Relaxed point defects in MgCdTeSe (R3m)

Each is one defect in a periodic cell, named by the atoms that it adds and removes. Nearby atoms may have rearranged, and its site needn't be the most stable one. Unless it was free, the lattice is the bulk crystal's, which may come from another functional.

One Se vacancy (Cd12Mg12Se11Te12, charge -2), relaxed in r2SCAN+rVV10:
47
Lattice="-8.8173 2.5453 -7.2186 -2.2043 -8.9087 -7.2186 -11.0216 1.2727 7.2186" pbc="T T T"
Cd -11.029 -3.852 -11.067
Te -8.842 -5.16 -9.916
Te -13.208 -5.103 -9.818
Mg -17.783 -5.074 -7.395
Mg -6.677 -1.411 -7.208
Mg -10.962 -1.342 -7.186
Mg -8.929 -5.671 -7.048
Mg -13.448 -4.956 -6.929
Se -15.669 -6.352 -6.566
Se -8.845 -2.788 -6.549
Se -17.667 -2.551 -6.534
Se -13.274 -2.369 -6.5
Se -10.918 1.237 -6.512
Se -6.445 -6.45 -6.442
Cd -11.514 -6.063 -5.297
Cd -15.379 -6.39 -3.898
Cd -17.681 -2.571 -3.863
Cd -8.901 -2.609 -3.875
Cd -6.639 1.244 -3.921
Cd -4.386 -2.55 -3.836
Cd -13.13 -2.547 -3.83
Cd -10.94 1.291 -3.824
Cd -15.389 1.452 -3.779
Cd -6.657 -6.48 -3.748
Te -9.142 -7.397 -2.961
Te -11.029 -4.062 -2.87
Te -15.424 -3.813 -2.786
Te -6.615 -3.834 -2.778
Te -2.134 -3.812 -2.788
Te -17.608 -0.007 -2.788
Te -13.212 0.034 -2.765
Te -4.394 0.015 -2.755
Te -8.781 -0.062 -2.703
Mg -10.966 -3.704 -0.077
Mg -15.367 -3.838 0.024
Mg -6.657 -3.763 0.025
Mg -13.175 0.024 0.03
Mg -4.326 -0.055 0.061
Mg -8.427 0.402 0.149
Se -10.878 -1.133 0.639
Se -17.692 2.458 0.638
Se -13.148 -5.08 0.695
Se -15.401 -1.289 0.703
Se -6.502 -1.293 0.756
Cd -10.969 -1.176 3.309
Te -10.839 1.404 4.291
Mg -10.993 1.282 7.099

One Se vacancy (Cd12Mg12Se11Te12, charge -1, atomic moments summing to 0.3 μB), relaxed in r2SCAN+rVV10:
47
Lattice="-8.8173 2.5453 -7.2186 -2.2043 -8.9087 -7.2186 -11.0216 1.2727 7.2186" pbc="T T T"
Cd -11.041 -3.833 -11.085
Te -8.876 -5.15 -9.89
Te -13.205 -5.097 -9.839
Mg -17.703 -5.072 -7.361
Mg -4.397 -5.101 -7.198
Mg -15.455 -1.263 -7.172
Mg -11 -1.275 -7.182
Mg -6.635 -1.324 -7.208
Mg -8.838 -5.233 -7.049
Mg -13.268 -5.011 -6.957
Se -15.534 -6.343 -6.576
Se -17.67 -2.561 -6.519
Se -8.828 -2.621 -6.484
Se -13.24 -2.431 -6.491
Se -10.94 1.296 -6.546
Se -6.555 -6.4 -6.445
Cd -11.186 -6.31 -5.174
Cd -15.394 -6.38 -3.903
Cd -6.629 1.247 -3.903
Cd -10.963 1.314 -3.865
Cd -17.689 -2.582 -3.844
Cd -8.892 -2.578 -3.783
Cd -13.132 -2.549 -3.816
Cd -4.396 -2.549 -3.849
Cd -15.413 1.405 -3.802
Cd -6.657 -6.457 -3.741
Te -9.11 -7.442 -2.947
Te -11.025 -4.105 -2.929
Te -15.43 -3.812 -2.782
Te -6.61 -3.83 -2.756
Te -2.159 -3.81 -2.775
Te -17.633 -0.01 -2.788
Te -13.211 0.036 -2.791
Te -4.392 0.014 -2.765
Te -8.808 -0.007 -2.683
Mg -13.18 -7.61 -0.164
Mg -11.007 -3.816 -0.116
Mg -13.208 0.019 0.006
Mg -4.372 -0.019 0.045
Mg -8.686 0.075 0.169
Se -10.978 -1.258 0.63
Se -13.201 -5.096 0.679
Se -15.417 -1.278 0.696
Se -6.54 -1.303 0.734
Se -17.66 2.519 0.653
Cd -11.002 -1.207 3.31
Te -10.824 1.401 4.205

One Te vacancy (Cd12Mg12Se12Te11, charge +2), relaxed in r2SCAN+rVV10:
47
Lattice="-8.8173 2.5453 -7.2186 -2.2043 -8.9087 -7.2186 -11.0216 1.2727 7.2186" pbc="T T T"
Cd -11.41 -3.576 -11.307
Te -13.122 -5.201 -9.974
Mg -17.601 -5.116 -7.248
Mg -13.201 -5.065 -7.168
Mg -11.062 -1.312 -7.164
Mg -8.864 2.518 -7.214
Se -15.403 -6.363 -6.603
Mg -8.787 -5.073 -6.571
Se -17.652 -2.553 -6.647
Se -11.058 1.252 -6.606
Se -6.588 -6.372 -6.508
Se -10.993 -6.347 -6.535
Se -13.262 -2.548 -6.542
Se -8.813 -2.519 -6.507
Cd -17.253 -2.321 -4.116
Cd -6.595 0.818 -4.085
Cd -15.38 -6.404 -3.986
Cd -11.125 1.213 -3.99
Cd -11.017 -6.362 -3.86
Cd -13.274 -2.578 -3.884
Cd -15.486 1.245 -3.882
Cd -6.518 -6.42 -3.816
Cd -4.367 -2.519 -3.845
Cd -8.824 -2.43 -3.816
Te -8.8 -7.653 -2.815
Te -15.505 -3.898 -2.788
Te -11.027 -3.795 -2.814
Te -6.614 -3.813 -2.847
Te -2.131 -3.815 -2.751
Te -17.748 -0.02 -2.785
Te -13.28 -0.03 -2.799
Te -8.858 0.147 -2.755
Te -4.368 0.064 -2.749
Mg -6.605 -3.812 -0.073
Mg -15.459 -3.766 -0.007
Mg -11.029 -3.773 -0.029
Mg -17.605 -0.049 -0.004
Mg -13.22 0.005 -0.017
Mg -8.783 0.009 0.049
Mg -4.464 -0.014 0.056
Se -13.233 -5.088 0.593
Se -11.009 -1.246 0.613
Se -17.635 2.539 0.596
Se -15.406 -1.257 0.703
Se -6.634 -1.301 0.678
Cd -11.038 -1.204 3.23
Te -11.018 1.278 4.437

One Te vacancy (Cd12Mg12Se12Te11, charge -2), relaxed in r2SCAN+rVV10:
47
Lattice="-8.8173 2.5453 -7.2186 -2.2043 -8.9087 -7.2186 -11.0216 1.2727 7.2186" pbc="T T T"
Cd -8.595 -6.916 -11.208
Te -13.024 -4.92 -10.103
Cd -10.048 -4.26 -9.754
Mg -17.69 -5.099 -7.288
Mg -13.258 -5.083 -7.317
Mg -8.954 -4.932 -7.268
Mg -11.038 -1.187 -7.281
Se -6.704 -6.302 -6.676
Se -15.453 -6.355 -6.567
Se -17.684 -2.569 -6.617
Se -13.252 -2.523 -6.577
Se -11.07 1.348 -6.557
Se -11.071 -6.337 -6.478
Se -8.843 -2.414 -6.44
Cd -6.559 -6.422 -3.996
Cd -15.44 -6.388 -3.866
Cd -18.254 -3.259 -3.929
Cd -13.319 -2.567 -3.913
Cd -4.358 -2.592 -3.91
Cd -15.605 1.054 -3.914
Cd -11.014 1.405 -3.866
Cd -10.958 -6.289 -3.809
Cd -8.732 -2.245 -3.782
Te -8.778 -7.781 -2.895
Te -6.651 -3.853 -2.851
Te -17.744 -0.461 -2.909
Te -4.528 0.01 -2.908
Te -2.198 -3.973 -2.831
Te -15.579 -3.799 -2.839
Te -10.998 -3.676 -2.821
Te -13.218 0.023 -2.824
Te -8.611 0.379 -2.842
Mg -17.657 -0.023 -0.103
Mg -4.458 0.029 -0.108
Mg -13.226 -7.545 -0.006
Mg -15.347 -3.887 -0.028
Mg -11.104 -3.86 -0.003
Mg -6.677 -3.854 -0.045
Mg -13.227 -0.004 -0.003
Mg -8.841 0.056 -0.041
Se -17.666 2.507 0.527
Se -15.431 -1.295 0.623
Se -6.66 -1.294 0.629
Se -11.013 -1.263 0.668
Se -13.213 -5.097 0.791
Cd -10.996 -1.356 3.39
Te -10.996 1.251 4.398

One Te vacancy (Cd12Mg12Se12Te11, charge -1, atomic moments summing to 0.5 μB), relaxed in r2SCAN+rVV10:
47
Lattice="-8.8173 2.5453 -7.2186 -2.2043 -8.9087 -7.2186 -11.0216 1.2727 7.2186" pbc="T T T"
Cd -8.639 -6.913 -11.084
Cd -10.303 -4.032 -11.071
Te -12.898 -5.03 -10.067
Mg -17.662 -5.107 -7.258
Mg -13.223 -5.074 -7.269
Mg -11.068 -1.254 -7.281
Mg -15.52 -1.325 -7.214
Mg -8.787 -5.07 -6.743
Se -6.595 -6.388 -6.551
Se -13.272 -2.54 -6.556
Se -11.026 1.275 -6.555
Se -15.413 -6.345 -6.548
Se -10.994 -6.345 -6.527
Se -17.714 -2.591 -6.546
Se -8.826 -2.514 -6.541
Cd -6.417 -6.437 -3.851
Cd -18.493 -3.043 -3.882
Cd -13.442 -2.57 -3.881
Cd -15.565 1.107 -3.882
Cd -10.999 1.294 -3.872
Cd -15.455 -6.327 -3.839
Cd -10.929 -6.302 -3.81
Cd -4.393 -2.545 -3.845
Cd -8.78 -2.327 -3.839
Te -8.731 -7.736 -2.864
Te -15.762 -3.735 -2.859
Te -11.069 -3.681 -2.862
Te -17.726 -0.333 -2.864
Te -4.516 0.046 -2.851
Te -8.605 0.269 -2.85
Te -6.672 -3.85 -2.815
Te -2.209 -3.933 -2.842
Te -13.221 0.008 -2.791
Mg -15.403 -3.809 -0.067
Mg -17.61 0.013 -0.068
Mg -8.804 -0.004 -0.054
Mg -4.423 -0.05 -0.071
Mg -13.209 -7.625 -0.038
Mg -11.05 -3.834 -0.041
Mg -13.212 0.008 0.026
Se -13.234 -5.098 0.646
Se -17.644 2.538 0.638
Se -15.421 -1.269 0.678
Se -10.998 -1.266 0.672
Se -6.636 -1.315 0.661
Cd -10.995 -1.308 3.383
Te -10.995 1.293 4.377

One Cd vacancy (Cd11Mg12Se12Te12, charge -2), loosely relaxed in r2SCAN+rVV10:
47
Lattice="-8.8173 2.5453 -7.2186 -2.2043 -8.9087 -7.2186 -11.0216 1.2727 7.2186" pbc="T T T"
Cd -11.039 -3.831 -11.135
Te -13.277 -5.067 -10.01
Te -8.821 -5.099 -10.022
Mg -17.605 -5.097 -7.37
Mg -13.145 -5.144 -7.179
Mg -8.909 -5.146 -7.187
Mg -4.423 -5.103 -7.227
Mg -15.407 -1.263 -7.189
Mg -11.025 -1.296 -7.201
Mg -6.63 -1.285 -7.228
Se -17.623 -2.544 -6.572
Se -15.429 -6.361 -6.548
Se -11.024 -6.369 -6.483
Se -6.627 -6.359 -6.522
Se -13.213 -2.559 -6.506
Se -8.819 -2.565 -6.52
Se -11.023 1.269 -6.549
Cd -17.619 -2.545 -3.924
Cd -4.389 -2.536 -3.873
Cd -11.002 1.278 -3.866
Cd -6.626 1.257 -3.922
Cd -15.296 -6.423 -3.847
Cd -6.771 -6.426 -3.819
Cd -8.948 -2.66 -3.815
Cd -13.052 -2.629 -3.797
Cd -15.41 1.456 -3.794
Te -9.128 -7.444 -2.886
Te -11.009 -4.191 -2.883
Te -15.419 -3.816 -2.805
Te -6.594 -3.814 -2.778
Te -2.167 -3.82 -2.793
Te -8.813 -0.061 -2.794
Te -17.623 -0.003 -2.807
Te -13.243 -0.017 -2.816
Te -4.386 0.03 -2.794
Mg -11.013 -3.799 -0.148
Mg -13.194 0.014 -0.014
Mg -4.43 0.005 0.018
Mg -8.819 0.09 0.038
Se -13.228 -5.094 0.646
Se -17.633 2.539 0.643
Se -15.42 -1.27 0.674
Se -11.015 -1.281 0.67
Se -6.615 -1.261 0.713
Cd -11.003 -1.135 3.37
Te -10.778 1.41 4.331
Mg -11.039 1.258 7.067

One Cd vacancy (Cd11Mg12Se12Te12, charge -1, atomic moments summing to 0.6 μB), loosely relaxed in r2SCAN+rVV10:
47
Lattice="-8.8173 2.5453 -7.2186 -2.2043 -8.9087 -7.2186 -11.0216 1.2727 7.2186" pbc="T T T"
Cd -11.046 -3.777 -11.104
Te -8.852 -5.114 -10.026
Te -13.315 -5.025 -10.023
Mg -17.624 -5.102 -7.34
Mg -8.936 -5.164 -7.198
Mg -13.141 -5.128 -7.197
Mg -4.44 -5.109 -7.215
Mg -15.407 -1.265 -7.164
Mg -11.019 -1.275 -7.196
Mg -6.642 -1.297 -7.213
Se -15.422 -6.356 -6.568
Se -17.63 -2.547 -6.574
Se -11.047 -6.384 -6.475
Se -6.651 -6.367 -6.537
Se -8.836 -2.585 -6.538
Se -13.204 -2.547 -6.513
Se -10.985 1.29 -6.545
Cd -6.826 -6.428 -3.86
Cd -15.274 -6.335 -3.9
Cd -8.977 -2.711 -3.861
Cd -17.656 -2.561 -3.929
Cd -4.424 -2.558 -3.892
Cd -6.586 1.225 -3.886
Cd -10.947 1.311 -3.858
Cd -13.068 -2.591 -3.81
Cd -15.386 1.428 -3.812
Te -9.207 -7.481 -2.875
Te -11.083 -4.241 -2.873
Te -15.425 -3.784 -2.798
Te -6.641 -3.838 -2.77
Te -2.143 -3.736 -2.8
Te -8.802 -0.123 -2.809
Te -17.598 -0.016 -2.797
Te -13.204 0.008 -2.817
Te -4.305 0.005 -2.799
Mg -11.022 -3.811 -0.119
Mg -13.191 -7.62 -0.045
Mg -13.204 0.009 -0.014
Mg -4.405 -0.003 0.024
Mg -8.803 0.085 0.016
Se -11.007 -1.276 0.648
Se -13.236 -5.074 0.673
Se -15.431 -1.277 0.668
Se -6.6 -1.261 0.705
Se -17.62 2.523 0.672
Cd -10.913 -1.156 3.316
Te -10.744 1.431 4.361

One interstitial Se atom (Cd12Mg12Se13Te12, charge -2), loosely relaxed in r2SCAN+rVV10:
49
Lattice="-8.8173 2.5453 -7.2186 -2.2043 -8.9087 -7.2186 -11.0216 1.2727 7.2186" pbc="T T T"
Cd -11.017 -3.825 -11.064
Te -13.277 -5.066 -10
Te -8.885 -5.13 -9.857
Mg -11.351 -1.185 -7.308
Mg -17.66 -5.179 -7.178
Mg -22.009 -5.078 -7.206
Mg -13.115 -5.002 -7.195
Mg -4.555 -4.944 -7.111
Mg -6.552 -1.482 -7.106
Mg -8.599 -4.969 -7.012
Mg -15.667 -1.413 -7.03
Se -6.694 -6.873 -6.632
Se -9.293 -2.368 -6.625
Se -10.992 1.284 -6.632
Se -10.94 -6.319 -6.513
Se -15.317 -6.206 -6.499
Se -17.839 -2.665 -6.41
Se -13.391 -2.531 -6.441
Se -6.507 -3.764 -5.973
Cd -4.571 -2.646 -4.307
Cd -6.63 -6.27 -4.028
Cd -8.751 -2.602 -4.018
Cd -10.922 1.333 -3.994
Cd -11.013 -6.361 -3.86
Cd -15.495 -6.398 -3.837
Cd -17.723 -2.593 -3.759
Cd -13.257 -2.568 -3.783
Cd -15.462 1.257 -3.783
Cd -6.609 1.281 -3.844
Te -2.395 -3.766 -2.905
Te -4.459 -0.201 -2.906
Te -13.118 0.061 -2.889
Te -8.797 -7.629 -2.751
Te -8.82 -0.048 -2.782
Te -15.486 -3.856 -2.71
Te -11.008 -3.808 -2.748
Te -17.69 -0.026 -2.705
Te -6.69 -3.861 -2.505
Mg -4.493 -0.339 -0.089
Mg -12.792 0.248 -0.099
Mg -11.11 -3.801 0.043
Mg -8.681 0.048 0.022
Se -14.877 -0.96 0.352
Se -13.304 -5.071 0.704
Se -10.825 -1.257 0.717
Se -17.65 2.461 0.705
Se -6.681 -1.428 0.778
Cd -11.078 -1.312 3.378
Te -11.031 1.265 4.439

One interstitial Se atom (Cd12Mg12Se13Te12, charge -1, atomic moments summing to 0.6 μB), relaxed in r2SCAN+rVV10:
49
Lattice="-8.8173 2.5453 -7.2186 -2.2043 -8.9087 -7.2186 -11.0216 1.2727 7.2186" pbc="T T T"
Cd -11.027 -3.838 -11.066
Te -13.263 -5.093 -9.981
Te -8.869 -5.123 -9.887
Mg -11.298 -1.218 -7.281
Mg -17.671 -5.166 -7.175
Mg -4.516 -5.115 -7.177
Mg -13.131 -5.009 -7.181
Mg -6.68 -1.363 -7.174
Mg -8.818 2.54 -7.2
Mg -8.656 -5 -7.07
Mg -15.641 -1.398 -7.093
Se -6.713 -6.775 -6.563
Se -9.216 -2.431 -6.558
Se -11.025 1.268 -6.593
Se -10.956 -6.326 -6.516
Se -15.338 -6.208 -6.498
Se -13.374 -2.524 -6.461
Se -17.809 -2.648 -6.448
Se -6.253 -3.619 -6.07
Cd -4.497 -2.602 -4.239
Cd -10.979 1.298 -3.95
Cd -11.029 -6.367 -3.868
Cd -6.643 -6.341 -3.929
Cd -8.806 -2.582 -3.924
Cd -15.48 -6.389 -3.843
Cd -17.709 -2.589 -3.802
Cd -13.25 -2.554 -3.805
Cd -15.454 1.249 -3.805
Cd -6.629 1.274 -3.849
Te -2.354 -3.785 -2.883
Te -4.453 -0.153 -2.884
Te -13.163 0.037 -2.804
Te -8.838 -0.031 -2.763
Te -8.834 -7.653 -2.74
Te -15.481 -3.85 -2.746
Te -11.037 -3.824 -2.737
Te -17.691 -0.03 -2.744
Te -6.674 -3.859 -2.599
Mg -4.499 -0.276 -0.063
Mg -11.103 -3.814 0.047
Mg -8.696 0.04 0.036
Mg -12.781 0.257 -0.015
Se -14.939 -0.992 0.238
Se -13.289 -5.101 0.707
Se -10.84 -1.271 0.719
Se -17.671 2.49 0.707
Se -6.669 -1.418 0.757
Cd -11.068 -1.299 3.372
Te -11.044 1.261 4.448

One interstitial Te atom (Cd12Mg12Se12Te13, charge -2), relaxed in r2SCAN+rVV10:
49
Lattice="-8.8173 2.5453 -7.2186 -2.2043 -8.9087 -7.2186 -11.0216 1.2727 7.2186" pbc="T T T"
Cd -11.019 -3.848 -11.082
Te -13.273 -5.083 -10.018
Te -8.903 -5.141 -9.836
Mg -11.386 -1.215 -7.327
Mg -17.679 -5.161 -7.17
Mg -4.554 -5.116 -7.161
Mg -13.155 -5.007 -7.21
Mg -6.7 -1.392 -7.157
Mg -8.711 -5.03 -6.998
Mg -15.698 -1.43 -6.848
Se -11.013 1.271 -6.705
Se -6.742 -6.894 -6.62
Se -9.335 -2.399 -6.614
Se -11.006 -6.357 -6.521
Se -15.348 -6.223 -6.531
Se -13.387 -2.565 -6.387
Se -17.882 -2.689 -6.319
Te -6.451 -3.732 -5.732
Cd -4.227 -2.448 -4.509
Cd -10.887 1.346 -4.079
Cd -15.501 -6.377 -3.871
Cd -11.039 -6.375 -3.874
Cd -6.617 -6.171 -3.908
Cd -8.651 -2.65 -3.901
Cd -6.627 1.286 -3.859
Cd -13.178 -2.565 -3.751
Cd -15.423 1.325 -3.751
Cd -17.726 -2.594 -3.676
Te -13.069 0.09 -2.961
Te -2.374 -3.79 -2.93
Te -4.463 -0.174 -2.93
Te -8.828 -0.047 -2.801
Te -8.802 -7.572 -2.732
Te -15.446 -3.854 -2.735
Te -10.96 -3.839 -2.733
Te -17.676 0.008 -2.731
Te -6.62 -3.824 -2.255
Mg -12.786 0.255 -0.181
Mg -4.537 -0.354 -0.109
Mg -11.103 -3.823 0.048
Mg -8.707 0.015 0.007
Se -14.888 -0.962 0.105
Se -13.295 -5.108 0.688
Se -10.859 -1.273 0.685
Se -17.68 2.489 0.691
Se -6.709 -1.407 0.832
Cd -11.07 -1.324 3.344
Te -11.053 1.255 4.408
Mg -11.013 1.272 7.19

One interstitial Te atom (Cd12Mg12Se12Te13, charge -1, atomic moments summing to 0.6 μB), relaxed in r2SCAN+rVV10:
49
Lattice="-8.8173 2.5453 -7.2186 -2.2043 -8.9087 -7.2186 -11.0216 1.2727 7.2186" pbc="T T T"
Cd -11.074 -3.814 -11.107
Te -13.291 -5.075 -10.003
Te -8.98 -5.186 -9.887
Mg -11.271 -1.237 -7.268
Mg -17.685 -5.178 -7.179
Mg -13.175 -5.007 -7.201
Mg -8.797 -5.084 -7.079
Mg -4.558 -5.148 -7.136
Mg -6.728 -1.385 -7.132
Mg -15.685 -1.425 -6.913
Se -11.005 1.277 -6.673
Se -6.778 -6.722 -6.564
Se -9.201 -2.517 -6.559
Se -11.041 -6.378 -6.52
Se -15.358 -6.225 -6.513
Se -13.368 -2.532 -6.456
Se -17.871 -2.684 -6.379
Te -6.025 -3.491 -5.446
Cd -3.757 -2.171 -4.594
Cd -10.868 1.361 -4.049
Cd -11.064 -6.387 -3.872
Cd -6.719 -6.346 -3.867
Cd -8.849 -2.649 -3.861
Cd -6.639 1.223 -3.89
Cd -15.478 -6.32 -3.845
Cd -13.284 -2.53 -3.8
Cd -15.445 1.211 -3.8
Cd -17.818 -2.645 -3.74
Te -13.056 0.097 -2.957
Te -2.315 -3.788 -2.869
Te -4.44 -0.115 -2.871
Te -8.837 -0.065 -2.783
Te -8.898 -7.699 -2.74
Te -11.114 -3.857 -2.737
Te -15.517 -3.807 -2.717
Te -17.672 -0.073 -2.713
Te -6.816 -3.939 -2.392
Mg -12.737 0.28 -0.179
Mg -4.5 -0.246 -0.053
Mg -13.212 -7.634 -0.026
Mg -11.119 -3.822 0.043
Se -14.884 -0.958 -0.044
Mg -8.715 -0.003 0.017
Se -13.31 -5.109 0.681
Se -10.863 -1.282 0.706
Se -17.688 2.473 0.68
Se -6.67 -1.411 0.762
Cd -11.007 -1.328 3.373
Te -11.075 1.246 4.417

Se in place of one Mg atom (Cd12Mg11Se13Te12, charge +2), loosely relaxed in r2SCAN+rVV10:
48
Lattice="-8.8173 2.5453 -7.2186 -2.2043 -8.9087 -7.2186 -11.0216 1.2727 7.2186" pbc="T T T"
Cd -11.02 -3.863 -11.059
Te -13.253 -5.093 -10.003
Te -8.792 -5.073 -9.985
Mg -11.034 -1.359 -7.262
Mg -13.226 -5.097 -7.204
Mg -8.857 -5.109 -7.192
Mg -4.506 -5.079 -7.232
Mg -17.53 -5.025 -7.214
Mg -6.656 -1.365 -7.232
Se -6.65 -6.371 -6.553
Se -13.235 -2.558 -6.581
Se -8.847 -2.567 -6.553
Se -11.126 1.217 -6.586
Se -15.403 -6.391 -6.499
Se -11.056 -6.381 -6.489
Se -17.6 -2.526 -6.526
Cd -4.485 -2.584 -3.962
Cd -13.212 -2.492 -3.956
Cd -15.38 1.261 -3.954
Cd -6.628 -6.365 -3.905
Cd -15.556 -6.268 -3.875
Cd -10.86 -6.268 -3.867
Cd -8.83 -2.554 -3.905
Cd -17.608 -2.539 -3.88
Cd -10.987 1.297 -3.914
Cd -6.658 1.302 -3.837
Te -8.806 -7.687 -2.76
Te -15.381 -3.782 -2.775
Te -11.064 -3.78 -2.763
Te -6.652 -3.837 -2.792
Te -2.261 -3.809 -2.837
Te -17.577 0.015 -2.776
Te -13.194 0.02 -2.807
Te -8.837 -0.019 -2.785
Te -4.437 -0.046 -2.837
Se -13.163 -7.606 -0.111
Mg -10.91 -3.761 0
Mg -6.595 -3.807 -0.007
Mg -13.242 -0.008 -0.01
Mg -8.821 0.008 0.013
Mg -4.494 0.04 -0.043
Se -15.446 -1.279 0.625
Se -6.63 -1.273 0.639
Se -13.199 -5.02 0.668
Se -11.029 -1.237 0.713
Se -17.563 2.536 0.668
Cd -10.998 -1.45 3.332
Te -11.009 1.267 4.538

Se in place of one Mg atom (Cd12Mg11Se13Te12, charge -2), relaxed in r2SCAN+rVV10:
48
Lattice="-8.8173 2.5453 -7.2186 -2.2043 -8.9087 -7.2186 -11.0216 1.2727 7.2186" pbc="T T T"
Cd -10.947 -3.808 -11.326
Te -8.801 -5.108 -10.072
Te -13.156 -4.875 -9.912
Mg -11.007 -1.751 -7.457
Mg -8.759 -5.112 -7.277
Mg -13.25 -5.196 -7.169
Mg -17.595 -5.119 -7.202
Se -10.977 -6.349 -6.584
Se -8.708 -2.597 -6.613
Se -17.601 -2.517 -6.591
Se -15.409 -6.413 -6.493
Se -6.599 -6.299 -6.538
Se -13.332 -2.704 -6.519
Se -10.517 2.265 -6.5
Se -11.963 0.292 -6.418
Cd -8.815 -2.471 -3.957
Cd -6.464 1.254 -4.037
Cd -11.074 -6.402 -3.911
Cd -6.567 -6.262 -3.888
Cd -17.611 -2.524 -3.935
Cd -13.178 -2.415 -3.86
Cd -15.363 1.327 -3.895
Cd -10.859 1.548 -3.928
Cd -15.212 -6.386 -3.82
Cd -4.301 -2.47 -3.836
Te -2.045 -3.819 -2.945
Te -8.747 0.078 -2.865
Te -8.765 -7.562 -2.805
Te -15.393 -3.768 -2.811
Te -10.979 -3.797 -2.849
Te -6.581 -3.697 -2.788
Te -17.585 0.025 -2.834
Te -13.104 0.142 -2.764
Te -4.299 0.071 -2.736
Mg -8.819 0.03 -0.071
Mg -15.365 -3.804 0.004
Mg -11.03 -3.81 -0.025
Mg -6.584 -3.742 0.014
Mg -13.228 -0.015 0.007
Mg -17.524 0.073 -0.024
Mg -4.268 0.026 0.069
Se -13.2 -5.046 0.533
Se -10.986 -1.245 0.617
Se -17.505 2.528 0.602
Se -15.399 -1.273 0.702
Se -6.663 -1.183 0.665
Cd -10.89 -1.05 3.273
Te -10.916 1.293 4.658

Se in place of one Mg atom (Cd12Mg11Se13Te12, charge -1, atomic moments summing to 0.6 μB), relaxed in r2SCAN+rVV10:
48
Lattice="-8.8173 2.5453 -7.2186 -2.2043 -8.9087 -7.2186 -11.0216 1.2727 7.2186" pbc="T T T"
Cd -10.965 -3.824 -11.273
Te -13.173 -5.1 -10.09
Te -8.826 -5.121 -10.049
Mg -13.204 -5.138 -7.278
Mg -8.815 -5.072 -7.25
Mg -10.991 -1.513 -7.289
Mg -17.574 -5.144 -7.194
Se -3.453 -8.651 -6.934
Se -15.352 -6.403 -6.562
Se -13.24 -2.627 -6.555
Se -8.725 -2.552 -6.582
Se -17.565 -2.545 -6.577
Se -11.001 -6.343 -6.535
Se -6.641 -6.286 -6.545
Se -11.536 0.852 -6.381
Cd -6.541 1.286 -4.089
Cd -15.31 -6.44 -3.901
Cd -11.03 -6.371 -3.853
Cd -6.596 -6.36 -3.897
Cd -17.639 -2.554 -3.924
Cd -13.24 -2.58 -3.887
Cd -8.765 -2.528 -3.93
Cd -4.37 -2.533 -3.854
Cd -15.423 1.287 -3.933
Cd -11.033 1.183 -3.776
Te -8.79 -7.636 -2.794
Te -15.452 -3.863 -2.815
Te -2.156 -3.856 -2.827
Te -10.978 -3.783 -2.819
Te -6.585 -3.819 -2.775
Te -17.61 -0.018 -2.808
Te -8.726 0.02 -2.824
Te -4.383 0.031 -2.813
Te -13.285 -0.049 -2.728
Mg -15.424 -3.798 -0.013
Mg -6.57 -3.774 0.017
Mg -10.91 -3.747 -0.014
Mg -8.786 0.034 -0.019
Mg -17.52 0.068 0.002
Mg -4.336 0.116 -0.038
Mg -13.209 -0.044 0.055
Se -13.162 -4.841 0.572
Se -6.602 -1.217 0.639
Se -17.508 2.534 0.561
Se -15.406 -1.282 0.707
Se -10.957 -1.218 0.714
Cd -10.974 -1.169 3.398
Te -10.989 1.301 4.648

Se in place of one Cd atom (Cd11Mg12Se13Te12, charge +2), loosely relaxed in r2SCAN+rVV10:
48
Lattice="-8.8173 2.5453 -7.2186 -2.2043 -8.9087 -7.2186 -11.0216 1.2727 7.2186" pbc="T T T"
Mg -10.984 -6.343 -14.255
Cd -11.073 -3.766 -11.069
Te -13.319 -5.074 -10.027
Te -8.881 -5.128 -10.048
Mg -8.834 -5.102 -7.268
Mg -13.24 -5.077 -7.236
Mg -4.42 -5.088 -7.201
Mg -15.41 -1.266 -7.185
Mg -11.002 -1.258 -7.215
Mg -6.615 -1.289 -7.201
Mg -17.67 -5.083 -7.061
Se -11.042 -6.378 -6.66
Se -15.439 -6.365 -6.6
Se -6.634 -6.358 -6.597
Se -8.822 -2.57 -6.598
Se -13.202 -2.542 -6.57
Se -10.99 1.289 -6.583
Se -17.618 -2.541 -6.534
Cd -15.44 -6.292 -3.969
Cd -6.62 -6.275 -3.986
Cd -8.737 -2.596 -3.987
Cd -17.668 -2.579 -3.873
Cd -13.278 -2.516 -3.944
Cd -4.403 -2.544 -3.931
Cd -15.432 1.204 -3.944
Cd -6.595 1.203 -3.85
Cd -10.957 1.311 -3.938
Se -11.052 -6.383 -3.693
Te -8.858 -7.612 -2.751
Te -11.014 -3.87 -2.752
Te -15.42 -3.809 -2.781
Te -6.595 -3.81 -2.762
Te -2.166 -3.739 -2.795
Te -8.85 -0.09 -2.809
Te -17.617 -0.016 -2.782
Te -13.177 0.027 -2.811
Te -4.327 -0.01 -2.792
Mg -13.248 -0.017 -0.001
Mg -8.805 -0.022 -0.02
Mg -4.386 0.006 0.005
Mg -11.025 -3.857 0.158
Se -15.435 -1.279 0.647
Se -11.021 -1.285 0.617
Se -6.595 -1.261 0.648
Se -13.243 -5.076 0.698
Se -17.63 2.518 0.698
Cd -10.951 -1.328 3.247
Te -10.997 1.279 4.485
